Relaxed structures from a DFT study of C (P63/mmc); graphitic structure, in tension along [0001]

They can include metastable forms, forms that only their symmetry keeps from distorting, and reference structures, such as a clean host or a free molecule. Many lattices were held, and may come from another functional.

The crystal (C), relaxed in r2SCAN+rVV10 with its tensile strain held at 1% and its other strains free:
{"group": "P6_3/mmc", "cell": {"a": 2.455, "c": 6.734}, "sites": [["C", "2b", 0, 0, 0.25], ["C", "2c", "1/3", "2/3", 0.25]]}

The crystal (C), relaxed in r2SCAN+rVV10 with its tensile strain held at 2.5% and its other strains free:
{"group": "P6_3/mmc", "cell": {"a": 2.455, "c": 6.834}, "sites": [["C", "2b", 0, 0, 0.25], ["C", "2c", "1/3", "2/3", 0.25]]}

The crystal (C), relaxed in r2SCAN+rVV10 with its tensile strain held at 5% and its other strains free:
{"group": "P6_3/mmc", "cell": {"a": 2.455, "c": 7.0}, "sites": [["C", "2b", 0, 0, 0.25], ["C", "2c", "1/3", "2/3", 0.25]]}

The crystal (C), relaxed in r2SCAN+rVV10 with its tensile strain held at 7.5% and its other strains free:
{"group": "P6_3/mmc", "cell": {"a": 2.456, "c": 7.167}, "sites": [["C", "2b", 0, 0, 0.25], ["C", "2c", "1/3", "2/3", 0.25]]}

The crystal (C), relaxed in r2SCAN+rVV10 with its tensile strain held at 10% and its other strains free:
{"group": "P6_3/mmc", "cell": {"a": 2.456, "c": 7.334}, "sites": [["C", "2b", 0, 0, 0.25], ["C", "2c", "1/3", "2/3", 0.25]]}

The crystal (C), relaxed in r2SCAN+rVV10 with its tensile strain held at 12.5% and its other strains free:
{"group": "P6_3/mmc", "cell": {"a": 2.456, "c": 7.5}, "sites": [["C", "2b", 0, 0, 0.25], ["C", "2c", "1/3", "2/3", 0.25]]}

The crystal (C), relaxed in r2SCAN+rVV10 with its tensile strain held at 17.5% and its other strains free:
{"group": "P6_3/mmc", "cell": {"a": 2.456, "c": 7.834}, "sites": [["C", "2b", 0, 0, 0.25], ["C", "2c", "1/3", "2/3", 0.25]]}

The crystal (C), relaxed in r2SCAN+rVV10 with its tensile strain held at 20% and its other strains free:
{"group": "P6_3/mmc", "cell": {"a": 2.456, "c": 8.0}, "sites": [["C", "2b", 0, 0, 0.25], ["C", "2c", "1/3", "2/3", 0.25]]}

The crystal (C), relaxed in r2SCAN+rVV10 with its tensile strain held at 22.5% and its other strains free:
{"group": "P6_3/mmc", "cell": {"a": 2.456, "c": 8.167}, "sites": [["C", "2b", 0, 0, 0.25], ["C", "2c", "1/3", "2/3", 0.25]]}

The crystal (C), relaxed in r2SCAN+rVV10 with its tensile strain held at 15% and its other strains free:
{"group": "P6_3/mmc", "cell": {"a": 2.456, "c": 7.667}, "sites": [["C", "2b", 0, 0, 0.25], ["C", "2c", "1/3", "2/3", 0.25]]}

The crystal (C), relaxed in rev-vdW-DF2 with its tensile strain held at 1% and its other strains free:
{"group": "P6_3/mmc", "cell": {"a": 2.465, "c": 6.719}, "sites": [["C", "2b", 0, 0, 0.25], ["C", "2c", "1/3", "2/3", 0.25]]}

The crystal (C), relaxed in rev-vdW-DF2 with its tensile strain held at 2.5% and its other strains free:
{"group": "P6_3/mmc", "cell": {"a": 2.466, "c": 6.819}, "sites": [["C", "2b", 0, 0, 0.25], ["C", "2c", "1/3", "2/3", 0.25]]}

The crystal (C), relaxed in rev-vdW-DF2 with its tensile strain held at 5% and its other strains free:
{"group": "P6_3/mmc", "cell": {"a": 2.466, "c": 6.985}, "sites": [["C", "2b", 0, 0, 0.25], ["C", "2c", "1/3", "2/3", 0.25]]}

The crystal (C), relaxed in rev-vdW-DF2 with its tensile strain held at 7.5% and its other strains free:
{"group": "P6_3/mmc", "cell": {"a": 2.466, "c": 7.152}, "sites": [["C", "2b", 0, 0, 0.25], ["C", "2c", "1/3", "2/3", 0.25]]}

The crystal (C), relaxed in rev-vdW-DF2 with its tensile strain held at 10% and its other strains free:
{"group": "P6_3/mmc", "cell": {"a": 2.466, "c": 7.318}, "sites": [["C", "2b", 0, 0, 0.25], ["C", "2c", "1/3", "2/3", 0.25]]}

The crystal (C), relaxed in rev-vdW-DF2 with its tensile strain held at 12.5% and its other strains free:
{"group": "P6_3/mmc", "cell": {"a": 2.466, "c": 7.484}, "sites": [["C", "2b", 0, 0, 0.25], ["C", "2c", "1/3", "2/3", 0.25]]}

The crystal (C), relaxed in rev-vdW-DF2 with its tensile strain held at 17.5% and its other strains free:
{"group": "P6_3/mmc", "cell": {"a": 2.466, "c": 7.817}, "sites": [["C", "2b", 0, 0, 0.25], ["C", "2c", "1/3", "2/3", 0.25]]}

The crystal (C), relaxed in rev-vdW-DF2 with its tensile strain held at 20% and its other strains free:
{"group": "P6_3/mmc", "cell": {"a": 2.466, "c": 7.983}, "sites": [["C", "2b", 0, 0, 0.25], ["C", "2c", "1/3", "2/3", 0.25]]}

The crystal (C), relaxed in rev-vdW-DF2 with its tensile strain held at 22.5% and its other strains free:
{"group": "P6_3/mmc", "cell": {"a": 2.466, "c": 8.15}, "sites": [["C", "2b", 0, 0, 0.25], ["C", "2c", "1/3", "2/3", 0.25]]}

The crystal (C), relaxed in rev-vdW-DF2 with its tensile strain held at 15% and its other strains free:
{"group": "P6_3/mmc", "cell": {"a": 2.466, "c": 7.651}, "sites": [["C", "2b", 0, 0, 0.25], ["C", "2c", "1/3", "2/3", 0.25]]}

The crystal (C), relaxed in optB88-vdW with its tensile strain held at 1% and its other strains free:
{"group": "P6_3/mmc", "cell": {"a": 2.466, "c": 6.776}, "sites": [["C", "2b", 0, 0, 0.25], ["C", "2c", "1/3", "2/3", 0.25]]}

The crystal (C), relaxed in optB88-vdW with its tensile strain held at 2.5% and its other strains free:
{"group": "P6_3/mmc", "cell": {"a": 2.466, "c": 6.876}, "sites": [["C", "2b", 0, 0, 0.25], ["C", "2c", "1/3", "2/3", 0.25]]}

The crystal (C), relaxed in optB88-vdW with its tensile strain held at 5% and its other strains free:
{"group": "P6_3/mmc", "cell": {"a": 2.466, "c": 7.044}, "sites": [["C", "2b", 0, 0, 0.25], ["C", "2c", "1/3", "2/3", 0.25]]}

The crystal (C), relaxed in optB88-vdW with its tensile strain held at 7.5% and its other strains free:
{"group": "P6_3/mmc", "cell": {"a": 2.466, "c": 7.212}, "sites": [["C", "2b", 0, 0, 0.25], ["C", "2c", "1/3", "2/3", 0.25]]}

The crystal (C), relaxed in optB88-vdW with its tensile strain held at 10% and its other strains free:
{"group": "P6_3/mmc", "cell": {"a": 2.466, "c": 7.379}, "sites": [["C", "2b", 0, 0, 0.25], ["C", "2c", "1/3", "2/3", 0.25]]}

The crystal (C), relaxed in optB88-vdW with its tensile strain held at 12.5% and its other strains free:
{"group": "P6_3/mmc", "cell": {"a": 2.466, "c": 7.547}, "sites": [["C", "2b", 0, 0, 0.25], ["C", "2c", "1/3", "2/3", 0.25]]}

The crystal (C), relaxed in optB88-vdW with its tensile strain held at 11.25% and its other strains free:
{"group": "P6_3/mmc", "cell": {"a": 2.466, "c": 7.463}, "sites": [["C", "2b", 0, 0, 0.25], ["C", "2c", "1/3", "2/3", 0.25]]}

The crystal (C), relaxed in optB88-vdW with its tensile strain held at 11.87% and its other strains free:
{"group": "P6_3/mmc", "cell": {"a": 2.466, "c": 7.505}, "sites": [["C", "2b", 0, 0, 0.25], ["C", "2c", "1/3", "2/3", 0.25]]}

The crystal (C), relaxed in optB88-vdW with its tensile strain held at 15% and its other strains free:
{"group": "P6_3/mmc", "cell": {"a": 2.466, "c": 7.715}, "sites": [["C", "2b", 0, 0, 0.25], ["C", "2c", "1/3", "2/3", 0.25]]}

The crystal (C), relaxed in optB88-vdW with its tensile strain held at 13.75% and its other strains free:
{"group": "P6_3/mmc", "cell": {"a": 2.466, "c": 7.631}, "sites": [["C", "2b", 0, 0, 0.25], ["C", "2c", "1/3", "2/3", 0.25]]}

The crystal (C), relaxed in optB88-vdW with its tensile strain held at 13.13% and its other strains free:
{"group": "P6_3/mmc", "cell": {"a": 2.466, "c": 7.589}, "sites": [["C", "2b", 0, 0, 0.25], ["C", "2c", "1/3", "2/3", 0.25]]}

The crystal (C), relaxed in optB88-vdW with its tensile strain held at 20% and its other strains free:
{"group": "P6_3/mmc", "cell": {"a": 2.466, "c": 8.05}, "sites": [["C", "2b", 0, 0, 0.25], ["C", "2c", "1/3", "2/3", 0.25]]}

The crystal (C), relaxed in optB88-vdW with its tensile strain held at 22.5% and its other strains free:
{"group": "P6_3/mmc", "cell": {"a": 2.466, "c": 8.218}, "sites": [["C", "2b", 0, 0, 0.25], ["C", "2c", "1/3", "2/3", 0.25]]}

The crystal (C), relaxed in optB88-vdW with its tensile strain held at 25% and its other strains free:
{"group": "P6_3/mmc", "cell": {"a": 2.466, "c": 8.386}, "sites": [["C", "2b", 0, 0, 0.25], ["C", "2c", "1/3", "2/3", 0.25]]}

The crystal (C), relaxed in optB88-vdW with its tensile strain held at 17.5% and its other strains free:
{"group": "P6_3/mmc", "cell": {"a": 2.466, "c": 7.883}, "sites": [["C", "2b", 0, 0, 0.25], ["C", "2c", "1/3", "2/3", 0.25]]}
